Relaxed structures: amorphous SiO2/HfO2 with an oxide layer of 75% Mo and 25% Ac

Each slab has the added oxide between SiO2 below and HfO2 above. Learned potentials melted, quenched and relaxed it. DFT then relaxed only its middle, for up to 12 steps.

A slab (Ac2Hf24Mo6O117Si24), relaxed in r2SCAN:
173
Lattice="10.5 0 0 0 10.5 0 0 0 31" pbc="T T F"
O 6.88 1.986 5.507
O 9.453 3.037 5.497
O 0.9 5.006 5.601
O 8.8 5.603 5.722
O 7.811 8.13 5.742
O 8.746 0.333 5.88
O 3.539 5.602 5.899
O 6.226 5.941 6.001
Si 8.409 1.913 6.083
Si 9.922 4.499 6.117
O 1.839 7.519 6.111
O 4.389 0.881 6.16
O 4.967 3.49 6.206
Si 7.684 6.596 6.344
Si 5.539 1.998 6.43
Si 2.026 5.938 6.364
O 10.185 8.838 6.43
O 2.057 10.131 6.412
Si 4.941 5.082 6.517
Si 8.664 9.329 6.491
Si 1.22 8.806 6.854
Si 3.386 0.126 7.201
O 8.416 2.32 7.654
O 10.035 4.465 7.746
O 3.985 9.291 7.887
O 5.978 1.661 7.976
O 1.813 5.718 7.965
O 7.998 6.759 7.958
O 8.048 9.364 8.011
O 4.933 5.23 8.12
O 3.024 1.074 8.445
O 1.68 3.224 8.543
O 1.264 8.725 8.476
Si 0.859 4.606 8.66
O 5.887 7.891 8.669
Si 7.259 2.281 8.77
Si 7.469 8.053 8.81
Si 4.512 8.521 9.188
O 6.721 3.728 9.274
Si 2.744 2.356 9.357
Si 5.228 4.338 9.421
O 4.096 3.202 9.61
O 3.256 7.609 9.681
Si 1.686 7.993 9.806
O 0.863 6.637 9.977
O 7.885 1.58 10.058
O 0.487 4.389 10.301
O 7.915 8.227 10.354
O 4.875 9.251 10.608
O 2.099 1.854 10.74
O 5.226 5.33 10.686
Si 1.151 5.568 11.183
O 1.156 8.726 11.174
O 2.706 5.288 11.516
Si 8.456 1.505 11.571
O 10.059 1.768 11.637
Si 7.935 8.9 11.849
Si 1.127 1.829 12.011
Si 4.253 5.576 11.956
O 8.169 10.476 11.952
O 5.131 2.085 12.098
Si 4.901 8.657 12.141
O 0.488 6.34 12.447
O 4.375 7.134 12.355
Si 0.36 7.979 12.428
O 9.286 8.292 12.549
O 7.698 2.53 12.581
O 6.485 8.64 12.558
O 1.554 0.548 12.895
O 1.436 3.169 12.919
O 3.813 9.537 12.985
O 4.756 4.547 13.109
Mo 5.954 3.01 13.249
Si 2.343 9.864 13.633
O 1.308 8.523 13.657
O 7.179 4.521 14.318
Mo 1.936 3.79 14.624
O 5.58 2.217 14.712
O 2.462 5.461 14.685
O 2.504 10.086 15.195
O 8.886 6.58 15.312
O 6.106 6.753 15.445
O 3.006 2.726 15.49
O 0.48 3.775 15.534
O 6.478 10.355 15.59
Mo 7.527 5.617 15.654
Ac 2.024 7.585 16.12
O 9.164 10.187 16.254
O 8.719 4.142 16.5
Ac 4.152 0.559 16.628
O 4.178 8.596 16.658
Mo 7.611 10.391 16.899
Hf 5.338 7.166 17.279
O 7.202 1.599 17.523
O 0.838 5.424 17.527
O 3.657 6.012 17.463
Mo 10.115 3.989 17.565
O 6.916 5.687 17.551
O 0.135 2.35 17.671
O 6.91 8.821 17.71
O 1.935 9.298 17.938
O 8.931 4.242 19.038
Hf 2.454 5.272 18.962
O 3.386 0.78 19.061
O 3.432 3.517 19.113
O 8.401 0.047 19.266
O 0.285 7.743 19.263
O 5.608 7.225 19.382
O 5.875 0.189 19.452
O 6.185 3.681 19.504
O 0.932 3.86 19.505
O 2.711 7.267 19.546
O 8.215 7.261 19.53
Hf 7.102 1.84 19.561
Mo 1.625 8.893 19.608
O 0.839 0.236 19.68
Hf 7.163 5.516 19.653
Hf 1.972 2.045 19.777
Hf 7.117 8.962 19.827
Hf 4.42 0.332 20.847
O 8.654 2.12 20.793
O 3.379 5.375 20.847
O 3.163 9.166 20.841
Hf 9.711 0.276 20.904
Hf 4.607 3.723 20.87
Hf 9.912 3.908 20.929
Hf 4.293 7.251 20.944
Hf 9.657 7.231 20.981
O 8.505 5.411 21.194
O 5.843 1.941 21.327
O 3.286 2.069 21.279
O 5.812 5.559 21.333
O 8.54 9.062 21.291
O 0.577 2.077 21.382
O 0.515 5.648 21.373
O 0.559 8.968 21.387
O 5.693 8.968 21.367
O 4.643 0.287 23.037
O 9.892 0.285 23.033
O 4.641 3.785 23.037
O 9.89 3.78 23.029
O 4.641 7.285 23.036
O 9.889 7.283 23.029
O 1.922 0.284 23.227
O 7.172 0.289 23.231
O 1.921 3.786 23.224
O 7.17 3.787 23.23
O 1.921 7.284 23.229
O 7.17 7.288 23.236
Hf 0.807 2.034 23.51
Hf 6.056 2.038 23.52
Hf 0.808 5.533 23.511
Hf 6.058 5.537 23.521
Hf 0.808 9.034 23.512
Hf 6.059 9.038 23.519
Hf 3.394 0.284 24.619
Hf 8.646 0.287 24.619
Hf 3.392 3.784 24.62
Hf 8.646 3.784 24.617
Hf 3.395 7.284 24.621
Hf 8.648 7.285 24.62
O 2.249 2.037 25.036
O 4.692 2.034 24.996
O 7.501 2.038 25.044
O 9.944 2.035 24.989
O 2.249 5.534 25.041
O 4.693 5.536 24.995
O 7.503 5.535 25.047
O 9.944 5.533 24.986
O 2.25 9.035 25.042
O 4.692 9.034 24.992
O 7.502 9.041 25.046
O 9.944 9.03 24.988

A slab (Ac2Hf24Mo6O117Si24), relaxed in r2SCAN:
173
Lattice="10.5 0 0 0 10.5 0 0 0 31" pbc="T T F"
O 8.882 0.385 5.163
O 0.942 1.291 5.257
O 3.593 0.827 5.391
O 0.524 9.231 5.386
O 6.196 0.616 5.476
O 0.556 6.672 5.618
Si 10.387 0.167 5.743
O 2.601 3.229 5.899
Si 7.65 1.052 6.009
Si 2.325 1.642 6
O 7.774 2.646 5.956
O 9.667 4.363 6.115
O 2.803 8.039 6.122
Si 1.197 8.036 6.239
O 5.389 7.23 6.306
Si 4.857 0.524 6.374
O 7.023 5.058 6.379
Si 8.195 3.984 6.736
O 4.294 5.002 6.71
Si 0.125 5.529 6.684
Si 5.708 5.776 6.967
Si 4.173 8.086 6.983
Si 2.924 4.26 7.114
O 4.696 9.592 7.075
O 1.544 5.079 7.344
O 10.269 0.291 7.354
O 7.701 0.554 7.561
O 2.305 1.253 7.603
O 4.858 1.587 7.632
O 9.619 6.216 7.778
O 0.794 8.129 7.836
O 8.339 3.732 8.332
O 8.791 8.791 8.258
Si 8.999 10.402 8.264
Si 3.509 1.893 8.509
O 3.242 3.494 8.519
O 3.883 7.493 8.477
Si 9.894 7.629 8.514
O 5.988 5.991 8.555
Si 5.084 6.988 9.508
O 9.233 0.451 9.749
Si 8.691 3.796 9.884
O 3.529 1.306 9.97
O 10.312 3.646 10.086
O 9.868 7.293 10.108
O 5.895 8.223 10.203
O 8.232 5.22 10.482
O 7.93 2.579 10.646
O 2.022 5.156 10.656
O 4.461 6.124 10.713
O 6.817 0.176 10.784
Si 8.188 1.006 10.867
Si 0.755 4.314 11.229
Si 9.194 6.303 11.226
Si 3.338 0.627 11.405
Si 5.924 9.406 11.354
O 1.757 0.167 11.54
O 4.357 9.899 11.516
Si 3.26 5.586 11.614
O 10.338 5.427 11.99
O 9.106 0.809 12.225
O 1.361 3.139 12.165
O 8.276 7.055 12.31
O 10.434 8.798 12.328
O 3.681 4.322 12.526
O 3.582 1.713 12.553
Mo 0.223 10.425 12.552
O 2.766 6.754 12.658
O 6.484 9.096 12.806
Si 2.777 3.053 13.021
Mo 8.002 7.532 14.121
O 0.595 0.097 14.237
Mo 2.695 7.332 14.424
O 3.719 8.711 14.494
O 2.461 2.995 14.558
O 8.71 9.108 14.618
O 5.945 2.172 14.688
O 10.217 2.988 14.658
O 1.036 7.825 14.79
O 6.434 7.497 14.853
Ac 5.836 10.076 14.994
O 8.866 6.379 15.051
O 3.666 0.738 15.299
O 3.357 6.141 15.508
Hf 10.472 9.351 16.032
Mo 6.304 3.105 16.146
Mo 3.055 2.071 16.228
O 8.092 2.825 16.163
Mo 10.016 2.648 16.294
O 6.241 4.901 16.34
O 4.193 3.474 16.39
O 1.251 1.989 16.619
O 9.581 0.601 16.837
O 10.11 4.139 17.166
O 1.442 8.905 17.177
O 9.269 8.492 17.267
O 6.643 9.64 17.332
Hf 4.345 5.719 17.49
O 6.034 2.105 17.572
O 3.381 1.296 17.841
Ac 8.43 6.157 17.876
O 5.938 7.1 17.911
O 3.44 7.495 17.989
O 2.708 4.855 18.172
Hf 8.493 10.118 18.381
Si 2.085 8.19 18.513
Si 6.074 8.597 18.505
O 5.133 4.513 18.991
O 7.808 4.356 19.331
O 4.989 9.437 19.348
O 7.701 1.212 19.381
O 1.229 7.129 19.37
O 7.492 8.451 19.354
O 2.115 9.583 19.466
Hf 6.446 2.903 19.569
Hf 3.704 0.406 19.654
Hf 3.276 3.824 19.71
O 1.722 2.598 19.915
O 4.593 2.173 20.025
O 9.539 9.908 20.095
O 9.317 6.418 20.217
O 9.415 2.832 20.913
Hf 8.593 4.738 21.21
Hf 8.629 0.992 21.286
O 2.745 4.825 21.318
Hf 1.163 6.518 21.31
Hf 8.444 8.056 21.253
O 2.817 0.668 21.422
Hf 1.239 9.713 21.444
O 6.928 2.871 21.512
Hf 0.81 2.835 21.614
O 2.558 8.057 21.562
O 7.237 6.376 21.661
O 7.35 9.849 21.706
O 0.109 4.796 21.806
O 0.117 0.889 21.94
O 10.456 8.122 21.861
O 4.523 2.842 22.826
O 4.593 6.339 22.8
O 4.612 9.819 22.797
O 8.051 4.51 23.227
O 8.043 1.212 23.251
O 2.059 2.82 23.289
Hf 3.619 4.629 23.337
O 2.081 6.303 23.342
Hf 3.617 8.067 23.343
O 8.03 8.07 23.279
Hf 3.648 1.06 23.351
O 2.083 9.818 23.365
Hf 6.525 2.835 23.62
Hf 6.524 6.339 23.619
Hf 6.525 9.836 23.623
O 5.635 1.086 24.245
O 5.636 4.587 24.238
O 5.634 8.086 24.246
O 10.11 2.827 24.276
O 10.109 6.332 24.279
O 10.109 9.83 24.288
Hf 9.047 1.084 24.992
Hf 9.048 4.585 24.98
Hf 9.047 8.085 24.988
O 2.687 1.083 25.166
Hf 1.36 2.832 25.212
O 2.689 4.586 25.164
Hf 1.361 6.333 25.215
O 2.691 8.085 25.176
Hf 1.362 9.83 25.218
O 7.833 2.834 25.339
O 7.831 6.329 25.335
O 7.83 9.83 25.345
O 0.321 1.085 26.061
O 0.322 4.58 26.052
O 0.32 8.079 26.06

A slab (Ac2Hf24Mo6O117Si24), relaxed in r2SCAN:
173
Lattice="10.5 0 0 0 10.5 0 0 0 31" pbc="T T F"
O 8.595 2.858 5.395
O 0.786 3.398 5.572
O 10.207 0.818 5.66
O 5.875 2.416 5.717
O 2.65 5.409 5.734
O 3.262 2.797 5.87
O 3.583 8.041 5.944
O 1.741 9.798 5.936
Si 10.053 2.413 5.998
O 4.184 0.282 6.156
Si 7.246 3.088 6.297
Si 2.167 3.931 6.275
Si 4.482 1.883 6.401
O 9.866 8.601 6.354
O 5.073 6.066 6.508
Si 3.532 6.531 6.548
O 7.477 7.368 6.545
Si 3.209 9.513 6.531
Si 0.245 10.005 6.47
O 7.181 4.684 6.579
Si 6.567 6.095 7.082
Si 8.673 8.107 7.378
O 10.048 2.59 7.608
O 7.49 2.323 7.706
O 2.063 4.099 7.909
O 4.572 2.184 7.99
O 2.935 6.519 8.068
O 3.147 9.309 8.133
O 0.291 10.341 8.06
O 8.343 9.506 8.172
Si 8.811 2.454 8.628
O 8.938 7.068 8.647
O 6.499 6.269 8.703
Si 2.335 5.307 8.98
Si 9.527 10.202 9.07
O 9.029 1.157 9.513
Si 4.927 1.658 9.465
O 4.768 0.06 9.62
O 8.825 3.711 9.581
Si 7.72 6.735 9.688
Si 3.415 9.655 9.73
O 1.017 5.744 9.823
O 6.385 2.067 10.07
O 3.447 4.886 10.073
O 3.848 2.311 10.462
O 9.707 9.513 10.499
O 2.172 10.452 10.455
O 7.383 8.016 10.622
O 8.027 5.67 10.839
O 3.791 8.449 10.768
Si 8.704 4.241 11.086
Si 0.65 5.737 11.422
Si 6.866 1.974 11.625
O 10.183 4.429 11.712
Si 3.61 5.168 11.656
O 7.901 0.773 11.847
O 4.756 6.291 11.828
Si 9.258 10.376 11.823
Si 1.673 0.3 12.003
O 7.704 3.33 11.987
O 0.073 0.798 12.101
Si 3.979 2.3 12.069
O 0.033 7.006 12.121
O 2.114 5.58 12.213
Si 4.454 7.88 12.175
Si 7.377 8.255 12.216
O 5.488 1.773 12.492
O 3.969 3.853 12.528
O 5.854 8.695 12.508
O 2.709 1.45 12.592
O 8.624 9.161 12.767
O 1.664 9.547 12.942
O 7.552 6.896 13.212
O 3.607 7.806 13.509
Ac 1.365 7.62 13.997
Mo 7.526 6.8 15.018
O 1.9 2.548 15.478
O 0.267 9.63 15.51
O 9.152 6.512 15.63
O 7.098 8.298 15.639
O 6.386 5.515 15.7
O 4.78 9.679 16.024
O 6.742 1.592 16.247
O 1.036 5.04 16.395
Mo 2.093 3.66 16.721
O 3.809 4.255 16.829
O 8.678 3.873 16.891
Mo 5.409 0.399 16.993
O 9.274 1.091 17.084
O 1.708 7.714 17.064
Mo 10.282 10.006 17.097
Mo 7.968 2.409 17.419
Hf 5.575 5.073 17.446
O 4.069 1.303 17.492
O 9.336 8.673 17.697
O 4.425 6.771 17.818
Ac 9.89 6.15 18.019
O 6.231 3.28 18.141
O 1.181 10.207 18.174
O 1.457 2.977 18.282
Mo 2.795 7.273 18.344
O 6.382 10.226 18.428
O 7.085 5.997 18.485
O 2.013 5.894 19.017
O 8.173 2.353 19.186
O 3.017 8.582 19.633
O 10.293 4.469 19.952
O 5.064 4.771 20.01
O 10.415 1.068 20.142
O 0.294 8.265 20.051
O 2.423 1.242 20.234
O 5.113 1.255 20.156
Hf 1.039 2.802 20.224
Hf 6.337 2.944 20.25
Hf 1.403 9.972 20.281
Hf 6.552 6.284 20.38
O 5.697 8.178 20.372
Hf 6.45 10.136 20.455
O 8.451 6.696 20.833
O 7.455 4.412 21.116
O 8.265 9.607 21.163
O 7.346 1.443 21.309
O 2.541 3.358 21.493
Hf 9.354 4.829 21.636
O 2.928 6.548 21.598
Hf 9.654 8.12 21.608
Hf 9.207 0.981 21.71
Hf 3.826 1.258 21.666
Hf 3.877 4.832 21.721
Hf 4.013 8.185 21.652
O 2.805 9.836 21.812
O 10.224 2.895 22.062
O 5.135 2.984 22.105
O 5.414 6.38 22.194
O 0.129 9.945 22.16
O 5.281 10.042 22.152
O 0.021 6.379 22.256
O 4.09 1.188 23.819
O 9.341 1.194 23.813
O 4.086 4.691 23.816
O 9.335 4.693 23.814
O 4.089 8.192 23.819
O 9.338 8.185 23.816
O 1.366 1.187 24.015
O 6.618 1.188 24.005
O 1.364 4.688 24.019
O 6.613 4.688 24.006
O 1.366 8.182 24.017
O 6.615 8.189 24.007
Hf 0.251 2.937 24.3
Hf 5.5 2.937 24.297
Hf 0.249 6.435 24.306
Hf 5.499 6.438 24.296
Hf 0.253 9.935 24.299
Hf 5.499 9.938 24.3
Hf 2.837 1.185 25.404
Hf 8.087 1.188 25.396
Hf 2.838 4.686 25.405
Hf 8.084 4.687 25.398
Hf 2.837 8.184 25.406
Hf 8.085 8.187 25.398
O 1.688 2.936 25.831
O 4.13 2.937 25.77
O 6.937 2.938 25.823
O 9.378 2.94 25.769
O 1.69 6.435 25.837
O 4.133 6.438 25.773
O 6.938 6.438 25.822
O 9.379 6.437 25.778
O 1.688 9.934 25.829
O 4.131 9.94 25.776
O 6.938 9.938 25.824
O 9.379 9.941 25.766

A slab (Ac2Hf24Mo6O117Si24), relaxed in r2SCAN:
173
Lattice="10.5 0 0 0 10.5 0 0 0 31" pbc="T T F"
O 2.804 2.815 5.477
O 8.186 3.61 5.458
O 5.684 2.677 5.624
O 4.209 0.537 5.688
O 9.304 6.249 5.715
O 7.726 0.898 5.842
O 0.268 4.088 5.798
O 0.856 7.983 5.9
Si 4.201 2.12 6.05
Si 7.235 2.443 6.133
Si 9.264 4.665 6.131
O 8.827 8.846 6.141
O 6.186 9.282 6.121
O 3.549 8.567 6.208
Si 1.425 3.113 6.369
Si 9.853 7.605 6.451
Si 4.667 9.713 6.509
Si 7.643 9.903 6.534
O 0.707 1.694 6.763
Si 2.077 8.446 6.883
O 1.689 9.894 7.488
O 4.124 2.274 7.656
O 8.797 4.752 7.686
O 7.365 2.613 7.755
O 1.978 3.761 7.754
Si 0.971 0.713 8.045
O 2.145 7.383 8.116
O 10.065 7.369 8.077
O 4.688 10.034 8.097
O 7.71 10.076 8.144
Si 2.926 2.761 8.623
Si 7.881 3.848 8.673
O 10.11 0.345 8.808
O 1.993 1.491 9.053
Si 0.854 7.152 9.081
O 6.603 4.555 9.338
Si 8.716 10.214 9.394
Si 4.699 9.848 9.7
O 8.848 3.311 9.832
O 3.546 3.586 9.821
O 0.829 5.776 9.896
O 8.606 8.718 10.104
O 1.014 8.366 10.24
O 3.533 8.863 10.239
O 6.089 9.28 10.234
O 8.171 0.725 10.516
O 4.494 0.764 10.5
O 6.581 6.806 10.486
Si 6.514 5.236 10.809
Si 7.195 8.261 10.776
Si 2.2 9.001 11.172
Si 8.959 3.699 11.396
Si 3.725 3.958 11.365
O 5.154 4.711 11.534
Si 0.963 5.313 11.458
O 2.21 0.132 11.625
O 0.005 4.04 11.643
O 7.858 4.884 11.662
Si 3.599 0.97 11.831
O 2.528 4.955 11.796
Si 8.21 0.951 12.123
O 3.562 2.546 12.179
O 8.575 2.504 12.37
O 7.353 8.342 12.384
O 0.526 6.41 12.522
O 6.655 0.828 12.648
O 2.354 8.348 12.64
O 9.182 10.492 12.905
O 4.238 0.263 13.245
O 5.679 6.842 13.8
Si 6.754 7.992 13.817
Si 5.79 0.446 13.929
Hf 1.616 6.882 14.106
O 1.02 3.494 14.338
O 6.25 9.42 14.478
O 5.312 4.403 14.645
Hf 2.764 9.6 14.564
O 1.375 0.768 14.807
O 2.781 5.356 14.842
O 8.028 7.521 14.766
O 3.477 7.715 14.779
Mo 4.5 5.908 15.043
O 1.019 8.582 14.96
Ac 9.415 9.854 15.118
O 5.946 1.338 15.235
O 9.357 2.067 15.155
O 0.014 5.996 15.256
Mo 0.556 2.275 15.391
Mo 9.022 6.511 16.033
O 3.886 10.195 15.972
O 4.99 6.018 16.69
Ac 6.275 3.425 16.792
O 8.139 5.191 16.752
O 3.646 3.437 16.926
O 7.725 10.248 16.977
Hf 5.626 10.332 16.983
O 10.261 0.382 17.119
O 9.377 7.75 17.139
O 0.918 2.901 17.193
O 5.535 1.451 18.059
O 8.336 2.263 18.06
Mo 2.482 3.064 18.124
Mo 8.905 0.644 18.286
O 5.107 9.116 18.36
O 0.339 5.706 18.481
O 2.991 1.592 18.898
O 5.275 3.881 19.195
O 2.523 4.189 19.537
O 7.819 10.331 19.588
O 10.188 0.656 19.671
O 9.242 4.04 19.947
O 3.587 7.111 19.949
Hf 4.977 1.925 19.998
Mo 10.116 5.62 20.012
O 6.163 6.954 19.957
O 9.016 7.041 20.02
Hf 4.862 5.45 20.32
Hf 5.046 8.668 20.268
O 5.347 0.141 20.741
O 6.698 2.212 20.994
O 1.057 5.635 21.196
O 1.244 8.988 21.215
Hf 0.239 0.181 21.485
Hf 7.379 0.152 21.491
O 6.514 5.107 21.518
Hf 7.559 6.951 21.473
Hf 2.379 7.434 21.525
O 1.125 2.048 21.633
O 3.85 2.55 21.58
Hf 2.197 3.619 21.601
Hf 8.002 3.595 21.552
O 6.638 8.733 21.666
O 8.96 1.808 22.027
O 3.637 5.414 21.961
O 8.991 5.463 22.045
O 3.852 8.698 21.988
O 9.129 9.453 21.967
O 2.524 0.231 23.63
O 7.775 0.225 23.63
O 2.52 3.72 23.626
O 7.771 3.728 23.629
O 2.526 7.226 23.625
O 7.773 7.225 23.631
O 5.053 0.226 23.821
O 10.301 0.225 23.828
O 5.049 3.723 23.823
O 10.299 3.726 23.826
O 5.051 7.226 23.827
O 10.301 7.224 23.819
Hf 3.934 1.974 24.113
Hf 9.187 1.974 24.114
Hf 3.938 5.474 24.109
Hf 9.185 5.475 24.114
Hf 3.939 8.976 24.111
Hf 9.187 8.974 24.114
Hf 1.273 0.225 25.215
Hf 6.522 0.225 25.213
Hf 1.272 3.724 25.213
Hf 6.52 3.724 25.213
Hf 1.273 7.223 25.209
Hf 6.524 7.224 25.217
O 0.124 1.975 25.641
O 2.566 1.976 25.589
O 5.373 1.974 25.64
O 7.814 1.977 25.584
O 0.126 5.477 25.639
O 2.567 5.474 25.579
O 5.375 5.474 25.638
O 7.816 5.476 25.589
O 0.126 8.972 25.64
O 2.567 8.976 25.581
O 5.376 8.978 25.641
O 7.817 8.975 25.587

A slab (Ac2Hf24Mo6O117Si24), relaxed in r2SCAN:
173
Lattice="10.5 0 0 0 10.5 0 0 0 31" pbc="T T F"
O 7.322 1.73 5.47
O 6.641 9.567 5.549
O 9.236 10.458 5.578
O 7.495 7.1 5.735
O 0.609 8.67 5.694
O 7.77 4.581 5.787
O 1.306 0.767 5.938
Si 7.697 0.242 6.022
O 10.034 6.24 6.001
O 4.83 7.526 6.137
O 2.22 6.694 6.195
Si 0.179 10.134 6.233
Si 6.352 8.117 6.281
O 3.028 2.708 6.408
Si 7.357 3.101 6.376
Si 8.454 5.959 6.377
O 4.219 4.967 6.497
Si 0.727 7.261 6.495
Si 3.73 6.478 6.762
O 5.844 3.1 6.993
Si 1.938 1.7 7.11
Si 4.263 3.494 7.164
O 8.655 2.882 7.305
O 7.672 0.173 7.656
O 0.671 2.4 7.911
O 6.643 8.289 7.864
O 0.143 10.117 7.863
O 8.443 6.073 8.011
O 0.541 7.594 8.096
O 2.887 0.908 8.196
O 3.634 6.554 8.359
Si 9.725 2.888 8.492
Si 7.491 9.409 8.665
O 3.903 3.24 8.757
Si 0.024 8.908 8.944
O 10.012 4.357 9.127
O 8.901 8.778 9.128
Si 3.44 1.8 9.466
Si 9.122 5.656 9.452
O 9.178 1.98 9.717
O 4.747 1.029 9.945
Si 3.967 6.584 9.885
O 6.688 9.798 9.963
O 0.645 9.399 10.317
O 7.941 5.183 10.441
O 10.08 6.652 10.368
O 5.237 5.947 10.515
O 2.405 1.941 10.701
Si 5.915 0.408 10.823
O 2.925 7.325 10.765
O 6.937 1.6 11.192
Si 8.534 1.846 11.203
O 9.141 0.405 11.723
Si 10.433 9.894 11.717
Si 8.101 4.759 12.02
Si 10.255 6.887 12.007
O 8.704 3.228 12.053
O 5.439 10.062 12.087
Si 5.607 6.163 12.213
Si 2.139 1.482 12.29
O 9.855 8.472 12.318
O 1.103 0.223 12.387
O 6.383 7.503 12.39
Si 2.846 7.237 12.49
O 6.569 4.883 12.57
O 1.289 6.737 12.56
O 9.207 5.813 12.652
O 4.053 6.174 12.793
O 3.525 0.893 12.86
O 3.175 8.753 12.88
O 1.599 2.681 13.179
Si 4.216 9.981 13.236
Ac 7.277 9.159 13.893
O 5.037 9.771 14.557
O 9.048 1.24 14.752
O 3.387 3.55 15.041
O 9.487 8.913 15.142
O 2.072 0.913 15.155
Mo 1.897 2.671 15.192
O 7.762 3.721 15.161
O 0.204 3.565 15.296
O 2.777 7.083 15.251
O 7.262 7.201 15.342
Mo 9.063 2.74 15.661
O 7.479 10.408 16.29
Mo 9.201 9.84 16.57
O 5.371 5.819 16.812
O 0.576 7.212 16.825
Mo 2.263 7.222 16.884
O 0.196 0.227 16.991
Mo 6.723 6.901 16.983
O 4.155 0.886 17.086
O 2.015 2.568 17.063
Hf 2.232 0.459 17.37
O 8.974 2.356 17.395
Ac 4.552 3.526 17.35
O 6.002 8.495 17.46
O 2.761 8.899 17.601
Hf 5.837 0.052 17.758
O 6.383 2.009 17.802
O 7.965 5.913 17.802
O 2.785 5.738 17.865
O 8.849 8.77 17.907
Hf 7.787 2.33 19.206
O 7.35 0.192 19.313
O 2.028 0.29 19.312
O 6.691 4.047 19.366
O 4.769 10.322 19.515
O 9.264 3.764 19.747
O 4.034 4.005 19.663
O 4.307 7.386 19.741
O 7.031 7.388 19.721
O 9.935 0.173 19.844
O 9.506 7.163 19.785
Hf 8.091 5.576 19.927
Hf 3.059 5.765 19.959
O 1.81 7.523 19.984
Hf 3.059 9.148 20.016
Hf 8.333 8.964 20.05
O 1.373 5.214 20.922
O 1.42 2.102 20.999
O 6.805 2.117 21.015
Hf 5.44 3.774 21.141
Hf 5.693 0.402 21.242
Mo 0.521 0.553 21.165
Hf 0.281 7.178 21.238
Hf 5.663 7.373 21.243
Hf 0.071 3.708 21.264
O 6.7 5.528 21.411
O 6.82 9.163 21.453
O 1.552 9.588 21.489
O 4.401 2.003 21.718
O 9.461 5.5 21.708
O 4.187 5.609 21.692
O 9.544 8.889 21.692
O 4.223 9.089 21.711
O 9.592 1.884 21.761
O 5.431 0.283 23.349
O 5.429 3.786 23.349
O 5.43 7.282 23.347
O 0.182 0.283 23.359
O 0.18 3.781 23.356
O 0.182 7.287 23.354
O 2.903 0.287 23.541
O 8.156 0.284 23.549
O 2.9 3.784 23.54
O 8.154 3.785 23.548
O 2.904 7.285 23.548
O 8.153 7.287 23.543
Hf 4.019 2.036 23.828
Hf 9.271 2.035 23.84
Hf 4.017 5.534 23.83
Hf 9.267 5.537 23.834
Hf 4.02 9.036 23.828
Hf 9.272 9.034 23.839
Hf 1.438 0.283 24.94
Hf 6.683 0.283 24.935
Hf 1.433 3.783 24.938
Hf 6.681 3.784 24.935
Hf 1.433 7.284 24.939
Hf 6.68 7.284 24.933
O 0.139 2.035 25.316
O 5.387 2.037 25.302
O 0.136 5.538 25.307
O 5.383 5.535 25.305
O 0.141 9.033 25.314
O 5.388 9.035 25.303
O 2.583 2.034 25.357
O 7.828 2.034 25.361
O 2.578 5.53 25.359
O 7.826 5.537 25.358
O 2.584 9.037 25.358
O 7.83 9.032 25.362
